Relaxed structures: Be on CdSe(000-1)

The contact is strained to fit the semiconductor's face, in one or more orientations, and the learned potential PET-MAD chose the terminations. DFT then relaxed each cell, with the semiconductor's middle held.

A periodic cell with two interfaces (Be109Cd35Se41), relaxed in r2SCAN:
185
Lattice="6.5192 3.7639 0 -8.6923 7.5277 0 -6.3175 0.979 38.441" pbc="T T T"
Cd -4.346 5.019 1.332
Cd 0 5.019 1.332
Cd 4.346 5.019 1.332
Cd -6.519 8.782 1.332
Cd -2.173 8.782 1.332
Se -2.173 3.764 2.212
Se 2.173 3.764 2.212
Se -8.692 7.528 2.212
Se -4.346 7.528 2.212
Se 0 7.528 2.212
Cd -2.173 3.764 4.877
Cd 2.173 3.764 4.877
Cd -8.692 7.528 4.877
Cd -4.346 7.528 4.877
Cd 0 7.528 4.877
Se -2.173 1.255 5.757
Se -4.346 5.019 5.757
Se 0 5.018 5.757
Se -6.519 8.782 5.757
Se -2.173 8.782 5.757
Cd -2.155 1.257 8.419
Cd -0.017 4.946 8.433
Cd -4.282 4.989 8.425
Cd -6.577 8.791 8.403
Cd -2.219 8.857 8.419
Se -0.024 7.524 9.088
Se -4.388 7.535 9.196
Se 2.2 3.755 9.308
Se -2.165 3.719 9.406
Se -8.698 7.555 9.405
Cd -0.045 7.523 11.705
Cd -4.529 7.637 11.835
Cd 2.32 3.697 11.974
Cd -8.667 7.636 12.118
Cd -2.154 3.614 12.151
Se -4.394 5.051 12.507
Se 0.066 5.047 12.595
Se -2.228 8.737 12.596
Se -6.522 8.841 13.097
Se -2.167 1.154 13.157
Be -4.49 5.209 14.621
Be 0.475 5.527 14.631
Be -2.578 8.18 14.629
Be -10.661 8.157 15.5
Be -6.503 9.207 15.47
Be -3.811 2.157 15.769
Be 0.375 3.289 15.802
Be -5.427 3.571 15.849
Be -7.127 5.102 15.826
Be -8.839 6.548 15.806
Be -4.656 7.638 15.757
Be -1.301 4.719 15.855
Be -3.036 6.286 15.855
Be -4.433 9.805 16.241
Be 2.507 3.76 16.276
Be -0.968 6.793 16.271
Be -8.578 8.677 16.303
Be -1.635 2.675 16.377
Be -3.379 4.188 16.374
Be -6.839 7.171 16.365
Be 0.751 5.288 16.529
Be -5.105 5.662 16.506
Be -2.679 8.304 16.554
Be -2.822 1.336 17.602
Be -9.78 7.37 17.638
Be -5.629 8.487 17.599
Be -7.378 9.983 17.629
Be -4.558 2.868 17.782
Be -0.449 3.953 17.795
Be -6.296 4.335 17.773
Be -2.171 5.49 17.75
Be -8.003 5.87 17.788
Be -3.905 6.983 17.797
Be -0.754 1.895 18.276
Be -2.492 3.393 18.32
Be 1.658 4.506 18.289
Be -0.115 6.027 18.348
Be -5.976 6.439 18.342
Be -7.717 7.937 18.275
Be -3.589 9.087 18.31
Be -5.316 10.555 18.259
Be -4.227 4.919 18.375
Be -1.83 7.564 18.367
Be -10.647 8.114 19.6
Be -6.508 9.24 19.605
Be -3.688 2.089 19.665
Be 0.44 3.215 19.655
Be -5.428 3.597 19.671
Be -1.314 4.724 19.689
Be -7.153 5.104 19.708
Be -3.025 6.232 19.695
Be -8.896 6.615 19.67
Be -4.773 7.743 19.669
Be -8.584 8.681 20.236
Be -4.448 9.817 20.226
Be -6.19 11.303 20.239
Be -1.622 2.642 20.263
Be -3.364 4.161 20.276
Be 0.766 5.283 20.27
Be -5.091 5.667 20.295
Be -0.965 6.793 20.274
Be -6.833 7.182 20.255
Be -2.71 8.317 20.303
Be -2.828 1.335 21.586
Be -4.567 2.851 21.611
Be -0.447 3.976 21.615
Be -6.281 4.337 21.635
Be -2.167 5.48 21.63
Be -8.019 5.863 21.63
Be -3.892 6.977 21.636
Be -9.78 7.362 21.589
Be -5.627 8.491 21.591
Be -7.406 10.006 21.57
Be -7.718 7.928 22.135
Be -5.335 10.572 22.121
Be -2.497 3.387 22.199
Be 1.64 4.538 22.201
Be -5.966 6.427 22.219
Be -1.842 7.561 22.229
Be -3.567 9.05 22.227
Be -9.46 9.433 22.236
Be -4.215 4.904 22.281
Be -0.099 6.032 22.264
Be -6.53 9.25 23.401
Be 0.42 3.25 23.517
Be -5.417 3.578 23.504
Be -1.34 4.704 23.537
Be -8.891 6.634 23.539
Be -10.683 8.095 23.469
Be -3.677 2.064 23.582
Be -7.17 5.113 23.586
Be -3.003 6.246 23.598
Be -4.754 7.723 23.578
Be -4.506 9.829 24.03
Be -6.852 7.237 24.104
Be -1.607 2.661 24.246
Be -3.393 4.106 24.221
Be 0.768 5.323 24.234
Be -5.123 5.622 24.192
Be -0.939 6.819 24.176
Be -8.555 8.681 24.17
Be -6.22 11.246 24.173
Be -2.721 8.3 24.293
Be -6.341 9.195 25.425
Be -2.069 5.387 25.496
Be -7.999 6.055 25.512
Be -11.375 8.563 25.453
Be 0.247 3.659 25.711
Be -4.297 7.173 25.753
Se -3.982 5.028 26.381
Se -0.17 5.772 26.404
Se -9.733 9.466 26.546
Se -6.475 7.39 26.645
Se -3.01 8.829 26.671
Se -6.27 11.032 26.655
Cd 0.241 4.793 29.039
Cd -4.133 4.754 29.128
Cd -10.601 8.578 29.139
Cd -8.52 4.69 29.154
Cd -6.309 8.478 29.229
Se -4.115 2.252 29.97
Se -6.332 5.927 30.029
Se -1.954 5.967 30.014
Se -10.672 6.056 30.017
Se -8.429 9.836 30.017
Cd -4.144 2.234 32.684
Cd -10.664 5.997 32.684
Cd -6.318 5.997 32.684
Cd -1.971 5.997 32.684
Cd -8.491 9.761 32.684
Se -8.491 4.743 33.564
Se -4.144 4.743 33.564
Se 0.202 4.743 33.564
Se -10.664 8.507 33.564
Se -6.318 8.507 33.564
Cd -8.491 4.743 36.229
Cd -4.144 4.743 36.229
Cd 0.202 4.743 36.229
Cd -10.664 8.507 36.229
Cd -6.318 8.507 36.229
Se -4.144 2.234 37.109
Se -10.664 5.997 37.109
Se -6.318 5.997 37.109
Se -1.971 5.997 37.109
Se -8.491 9.761 37.109

A periodic cell with two interfaces (Be200Cd48Se54), relaxed in r2SCAN:
302
Lattice="8.6923 7.5277 0 -10.8653 3.7639 0 5.2873 2.2902 40.2491" pbc="T T T"
Cd -2.173 1.255 1.332
Cd -8.692 5.019 1.332
Cd -4.346 5.018 1.332
Cd 0 5.018 1.332
Cd 4.346 5.018 1.332
Cd -2.173 8.782 1.332
Cd 2.173 8.782 1.332
Se -6.519 3.764 2.212
Se -2.173 3.764 2.212
Se 2.173 3.764 2.212
Se -4.346 7.528 2.212
Se 0 7.528 2.212
Se 4.346 7.528 2.212
Se 8.692 7.528 2.212
Cd -6.519 3.764 4.877
Cd -2.173 3.764 4.877
Cd 2.173 3.764 4.877
Cd -4.346 7.528 4.877
Cd 0 7.528 4.877
Cd 4.346 7.528 4.877
Cd 8.692 7.528 4.877
Se -8.692 5.019 5.757
Se -4.346 5.019 5.757
Se 0 5.019 5.757
Se 4.346 5.018 5.757
Se -2.173 8.782 5.757
Se 2.173 8.782 5.757
Se 6.519 8.782 5.757
Cd 4.376 4.945 8.382
Cd -4.369 5.101 8.373
Cd 0.047 5.132 8.437
Cd -2.025 8.698 8.436
Cd 2.099 8.753 8.433
Cd 6.459 8.795 8.45
Cd -8.71 5.022 8.471
Se -2.2 3.842 9.212
Se -6.481 3.803 9.276
Se 4.303 7.437 9.284
Se 8.628 7.482 9.32
Se 2.22 3.776 9.412
Se 0.06 7.516 9.445
Se -4.307 7.569 9.445
Cd -2.892 4.284 11.764
Cd -5.755 4.382 11.809
Cd 4.248 6.854 11.863
Cd 8.409 7.317 11.935
Cd 2.939 4.021 11.967
Cd -4.776 7.58 12.05
Se 6.048 8.982 12.252
Se -0.24 4.069 12.435
Se -8.631 4.727 12.384
Se 2.429 9.153 12.438
Se -1.238 8.344 12.454
Be 2.635 2.34 14.139
Be -3.934 4.553 14.091
Be 5.632 7.469 14.108
Be -2.724 8.213 14.13
Be 7.372 8.926 14.116
Be 3.062 10.546 14.139
Be 0.435 2.996 14.215
Be 4.348 3.732 14.171
Be -1.724 3.854 14.226
Be -6.053 5.293 14.229
Be 0.058 5.304 14.216
Be 6.064 5.26 14.204
Be 3.887 6.004 14.171
Be -0.423 7.43 14.238
Be 3.449 8.205 14.207
Be 9.472 8.2 14.171
Be 1.239 8.95 14.22
Be -0.952 9.69 14.193
Be 5.248 9.806 14.164
Be 0.87 11.265 14.181
Be 2.2 4.521 14.299
Be -2.294 6.023 14.253
Be 1.754 6.686 14.272
Be 7.75 6.711 14.269
Be -4.358 6.769 14.316
Be -0.02 1.728 15.923
Be -2.151 2.489 15.92
Be 3.896 2.485 15.946
Be -4.352 3.232 15.911
Be -6.536 3.976 15.935
Be -0.927 6.213 15.944
Be 4.788 8.519 15.917
Be 0.392 10.004 15.912
Be 2.146 0.996 15.99
Be 1.731 3.241 15.96
Be -0.446 3.999 16.026
Be 5.641 3.991 16.011
Be -2.62 4.734 16.002
Be 3.488 4.75 15.983
Be -4.766 5.494 15.971
Be 1.294 5.481 16.025
Be 5.214 6.26 15.981
Be -3.05 7.016 16.015
Be 3.021 7.009 15.986
Be 9.1 6.987 15.969
Be 0.857 7.736 15.965
Be 6.929 7.762 15.953
Be -1.333 8.474 16.027
Be -3.482 9.238 15.98
Be 2.603 9.267 16.008
Be 2.6 2.24 17.75
Be 0.428 2.976 17.744
Be -3.933 4.485 17.747
Be -6.104 5.245 17.746
Be 3.899 6.002 17.748
Be 5.642 7.504 17.737
Be 3.47 8.255 17.746
Be 1.283 9.008 17.738
Be 7.376 9.004 17.735
Be -0.892 9.759 17.746
Be 5.204 9.764 17.718
Be 3.028 10.518 17.744
Be 0.861 11.26 17.734
Be -1.752 3.737 17.756
Be 4.335 3.723 17.758
Be 2.158 4.486 17.775
Be -0.013 5.234 17.767
Be 6.066 5.249 17.771
Be -2.197 5.993 17.757
Be -4.363 6.743 17.782
Be 1.731 6.745 17.765
Be 7.804 6.751 17.764
Be -0.453 7.498 17.762
Be -2.63 8.252 17.764
Be 9.54 8.252 17.752
Be 3.903 2.481 19.531
Be 1.73 3.236 19.532
Be -2.615 4.736 19.541
Be 3.468 4.744 19.535
Be -4.791 5.496 19.534
Be 1.299 5.493 19.55
Be 7.38 5.498 19.534
Be -0.885 6.245 19.525
Be 5.208 6.25 19.539
Be -3.049 6.998 19.544
Be 3.031 7.003 19.536
Be 9.116 7 19.531
Be 0.863 7.752 19.527
Be 6.948 7.753 19.534
Be 4.776 8.509 19.521
Be 2.599 9.259 19.547
Be 8.684 9.253 19.522
Be 0.425 10.011 19.514
Be 6.509 10.007 19.523
Be 4.336 10.755 19.517
Be 2.164 11.51 19.528
Be -0.446 3.985 19.55
Be 5.64 3.987 19.557
Be -1.311 8.506 19.561
Be 10.858 8.509 19.551
Be 2.595 2.234 21.32
Be 0.423 2.983 21.301
Be -1.754 3.736 21.324
Be 4.334 3.736 21.321
Be -3.925 4.485 21.323
Be 2.157 4.491 21.324
Be -6.101 5.241 21.3
Be -0.014 5.235 21.321
Be 6.07 5.25 21.326
Be -2.188 5.993 21.303
Be 3.897 5.997 21.302
Be -4.361 6.743 21.326
Be 1.731 6.749 21.317
Be 7.811 6.748 21.308
Be -0.449 7.501 21.322
Be 5.637 7.503 21.32
Be -2.622 8.252 21.321
Be 3.467 8.254 21.322
Be 9.545 8.254 21.318
Be 1.29 9.004 21.299
Be 7.373 9.006 21.319
Be -0.883 9.761 21.316
Be 5.201 9.757 21.297
Be 3.029 10.509 21.322
Be 0.864 11.261 21.314
Be 3.909 2.485 23.088
Be 1.73 3.236 23.089
Be -0.45 3.988 23.103
Be 5.642 3.989 23.108
Be -2.614 4.739 23.106
Be 3.467 4.743 23.091
Be -4.784 5.493 23.092
Be 1.296 5.495 23.094
Be 7.386 5.499 23.082
Be -0.883 6.249 23.078
Be 5.21 6.254 23.097
Be -3.045 7 23.088
Be 3.03 7.006 23.094
Be 9.12 6.994 23.084
Be 0.858 7.748 23.084
Be 6.949 7.755 23.104
Be -1.308 8.505 23.118
Be 4.774 8.504 23.098
Be 10.863 8.504 23.102
Be 2.601 9.256 23.109
Be 8.682 9.255 23.09
Be 0.428 10.009 23.077
Be 6.51 10.009 23.094
Be 4.339 10.762 23.095
Be 2.172 11.507 23.096
Be 0.43 2.985 24.824
Be -6.1 5.247 24.821
Be -2.176 6.018 24.833
Be 3.892 5.994 24.825
Be 7.831 6.732 24.832
Be 1.266 8.997 24.834
Be 5.201 9.759 24.837
Be 2.587 2.214 24.868
Be -1.75 3.744 24.903
Be 4.355 3.747 24.871
Be -3.915 4.49 24.904
Be 2.14 4.508 24.87
Be -0.039 5.24 24.863
Be 6.081 5.269 24.865
Be -4.348 6.73 24.867
Be 1.737 6.768 24.861
Be -0.444 7.488 24.878
Be 5.65 7.502 24.901
Be 3.465 8.246 24.908
Be -2.617 8.256 24.876
Be 9.536 8.255 24.862
Be 7.381 8.998 24.903
Be -0.872 9.763 24.872
Be 3.031 10.509 24.905
Be 0.884 11.239 24.863
Be 1.276 5.509 26.547
Be 10.862 8.489 26.547
Be 3.874 2.528 26.582
Be 1.778 3.24 26.593
Be -0.415 4.016 26.624
Be 5.646 3.992 26.567
Be -2.601 4.741 26.635
Be 3.437 4.698 26.589
Be 7.36 5.424 26.625
Be -4.793 5.532 26.617
Be 5.219 6.222 26.611
Be -0.809 6.257 26.643
Be 2.992 6.966 26.635
Be 9.21 7.009 26.631
Be -3.097 7.072 26.633
Be 6.95 7.738 26.637
Be -1.31 8.506 26.568
Be 4.765 8.47 26.618
Be 8.729 9.235 26.618
Be 2.591 9.266 26.635
Be 6.544 10.014 26.618
Be 0.389 10.066 26.633
Be 4.32 10.792 26.618
Be 2.134 11.527 26.623
Be 0.827 7.67 26.65
Se 7.859 6.702 28.342
Se 5.205 9.758 28.322
Se 0.509 2.98 28.356
Se -6.144 5.335 28.354
Se 3.904 5.901 28.356
Se -2.194 6.028 28.36
Se 1.268 9.015 28.359
Cd -5.567 6.061 30.975
Cd -1.249 6.053 30.957
Cd 3.11 6.058 30.999
Cd 7.47 6.081 31.007
Cd 0.972 9.807 30.981
Cd 9.648 9.82 30.994
Cd 5.303 9.828 31.062
Se 3.125 3.546 31.799
Se -3.421 7.338 31.79
Se 0.924 7.277 31.792
Se 5.293 7.313 31.821
Se 9.679 7.316 31.788
Se 3.119 11.075 31.82
Se 7.472 11.088 31.82
Cd 3.114 3.545 34.493
Cd -3.405 7.309 34.493
Cd 0.941 7.309 34.493
Cd 5.287 7.309 34.493
Cd 9.633 7.309 34.493
Cd 3.114 11.073 34.493
Cd 7.46 11.073 34.493
Se -5.578 6.054 35.372
Se -1.232 6.054 35.372
Se 3.114 6.054 35.372
Se 7.46 6.054 35.372
Se 0.941 9.818 35.372
Se 5.287 9.818 35.372
Se 9.633 9.818 35.372
Cd -5.578 6.054 38.037
Cd -1.232 6.054 38.037
Cd 3.114 6.054 38.037
Cd 7.46 6.054 38.037
Cd 0.941 9.818 38.037
Cd 5.287 9.818 38.037
Cd 9.633 9.818 38.037
Se 3.114 3.545 38.917
Se -3.405 7.309 38.917
Se 0.941 7.309 38.917
Se 5.287 7.309 38.917
Se 9.633 7.309 38.917
Se 3.114 11.073 38.917
Se 7.46 11.073 38.917

A periodic cell with two interfaces (Be77Cd21Se25), relaxed in r2SCAN:
123
Lattice="6.5192 3.7639 0 -6.5192 3.7639 0 -1.0145 2.5638 40.2808" pbc="T T T"
Cd -4.346 5.018 1.332
Cd 0 5.019 1.332
Cd 4.346 5.018 1.332
Se -2.173 3.764 2.212
Se 2.173 3.764 2.212
Se 0 7.528 2.212
Cd -2.173 3.764 4.877
Cd 2.173 3.764 4.877
Cd 0 7.528 4.877
Se -4.346 5.018 5.757
Se 0 5.019 5.757
Se 4.346 5.018 5.757
Cd -4.354 5.007 8.407
Cd -0.009 5.01 8.407
Cd 4.34 5.008 8.408
Se -2.183 3.752 9.287
Se 2.163 3.753 9.282
Se -0.009 7.517 9.291
Cd -2.345 3.832 11.936
Cd 2.001 3.836 11.93
Cd -0.168 7.599 11.942
Se -4.471 5.069 12.814
Se -0.13 5.063 12.814
Se 4.216 5.062 12.813
Be -1.793 2.253 14.952
Be -5.032 4.151 14.953
Be -0.689 4.154 14.952
Be 3.656 4.155 14.954
Be -3.964 6.016 14.954
Be 0.382 6.017 14.954
Be 0.369 2.272 15.659
Be -2.846 4.129 15.67
Be 1.504 4.128 15.672
Be -1.802 6.035 15.665
Be 2.545 6.036 15.656
Be -0.67 7.894 15.667
Be -1.233 3.201 16.939
Be 3.115 3.197 16.942
Be -4.494 5.082 16.88
Be -0.145 5.08 16.881
Be 4.199 5.082 16.875
Be 0.944 6.961 16.939
Be -0.146 1.316 17.614
Be -3.404 3.198 17.616
Be 0.941 3.197 17.623
Be -2.321 5.081 17.619
Be 2.03 5.08 17.616
Be -1.231 6.963 17.618
Be -1.775 2.256 18.908
Be -5.032 4.139 18.907
Be -0.688 4.14 18.916
Be 3.66 4.142 18.912
Be -3.951 6.021 18.918
Be 0.398 6.019 18.913
Be 0.397 2.258 19.581
Be -2.859 4.136 19.581
Be 1.489 4.139 19.588
Be -1.778 6.025 19.576
Be 2.57 6.021 19.572
Be -0.687 7.902 19.574
Be -1.229 3.196 20.875
Be -4.494 5.079 20.861
Be -0.145 5.082 20.868
Be 4.202 5.08 20.853
Be -3.402 6.962 20.884
Be 0.942 6.959 20.859
Be -3.402 3.199 21.54
Be -6.664 5.079 21.541
Be -2.321 5.078 21.55
Be -1.231 6.966 21.539
Be 0.944 3.192 21.567
Be 2.031 5.082 21.565
Be -1.772 2.252 22.827
Be -5.037 4.138 22.812
Be -0.694 4.14 22.845
Be 3.667 4.139 22.838
Be 0.399 6.023 22.822
Be -3.944 6.017 22.854
Be 0.409 2.238 23.528
Be -2.888 4.139 23.53
Be -1.749 6.004 23.531
Be 2.594 6.014 23.523
Be -0.698 7.916 23.514
Be 1.462 4.156 23.593
Be -1.227 3.217 24.742
Be -3.363 6.953 24.713
Be 0.944 6.954 24.696
Be -0.169 5.101 24.808
Be -4.482 5.123 24.899
Be 4.198 5.063 24.862
Be 3.098 6.944 25.495
Be -1.18 6.981 25.535
Be -0.171 8.824 25.501
Be 0.871 3.226 25.626
Be -2.293 5.039 25.628
Be 1.999 5.13 25.604
Be -1.603 2.633 26.636
Be 1.34 7.697 26.587
Be -3.436 6.788 26.767
Be 2.677 6.135 27.629
Se 1.494 4.154 27.664
Be -0.69 7.953 27.694
Se -1.83 5.995 27.96
Se 4.657 5.836 28.662
Se 1.378 7.724 28.724
Cd -3.038 6.255 30.5
Cd 1.215 6.333 31.112
Cd -0.93 2.576 31.203
Se 1.348 3.774 31.75
Se -3.116 3.904 31.886
Se -1.025 7.535 31.877
Cd -3.188 3.818 34.524
Cd 1.159 3.818 34.524
Cd -1.014 7.582 34.524
Se -1.014 2.564 35.404
Se -3.188 6.328 35.404
Se 1.159 6.328 35.404
Cd -1.014 2.564 38.069
Cd -3.188 6.328 38.069
Cd 1.159 6.328 38.069
Se -3.188 3.818 38.948
Se 1.159 3.818 38.948
Se -1.014 7.582 38.948
